Relaxed crystal structures

Y2Ru2Ge (Immm), relaxed in r2SCAN:
{"group": "Immm", "cell": {"a": 4.057, "b": 5.693, "c": 8.612}, "sites": [["Y", "4i", 0, 0, 0.291], ["Ru", "4g", 0, 0.278, 0], ["Ge", "2b", 0, 0.5, 0.5]]}

Mg2Ru2Ge (I4/mmm), relaxed in r2SCAN:
{"group": "I4/mmm", "cell": {"a": 3.077, "c": 16.527}, "sites": [["Ge", "2a", 0, 0, 0], ["Ru", "4e", 0, 0, 0.4166], ["Mg", "4e", 0, 0, 0.1819]]}

BaRu2Sn2 (Fddd), relaxed in r2SCAN:
{"group": "Fddd", "origin": 2, "cell": {"a": 6.399, "b": 11.288, "c": 13.977}, "sites": [["Ba", "8a", 0.125, 0.125, 0.125], ["Ru", "16g", 0.125, 0.125, 0.5079], ["Sn", "16f", 0.125, 0.4448, 0.125]]}

Mg2Ru2Sn (I4/mmm), relaxed in r2SCAN:
{"group": "I4/mmm", "cell": {"a": 3.208, "c": 16.134}, "sites": [["Sn", "2a", 0, 0, 0], ["Ru", "4e", 0, 0, 0.405], ["Mg", "4e", 0, 0, 0.1876]]}

Ba2Ru2Ge (Immm), relaxed in PBEsol:
{"group": "Immm", "cell": {"a": 4.275, "b": 5.113, "c": 10.962}, "sites": [["Ba", "4i", 0, 0, 0.3076], ["Ru", "4g", 0, 0.269, 0], ["Ge", "2b", 0, 0.5, 0.5]]}

BaRu2Ga2 (Fddd), relaxed in PBEsol:
{"group": "Fddd", "origin": 2, "cell": {"a": 5.919, "b": 10.842, "c": 12.829}, "sites": [["Ba", "8a", 0.125, 0.125, 0.125], ["Ru", "16g", 0.125, 0.125, 0.5175], ["Ga", "16f", 0.125, 0.4319, 0.125]]}
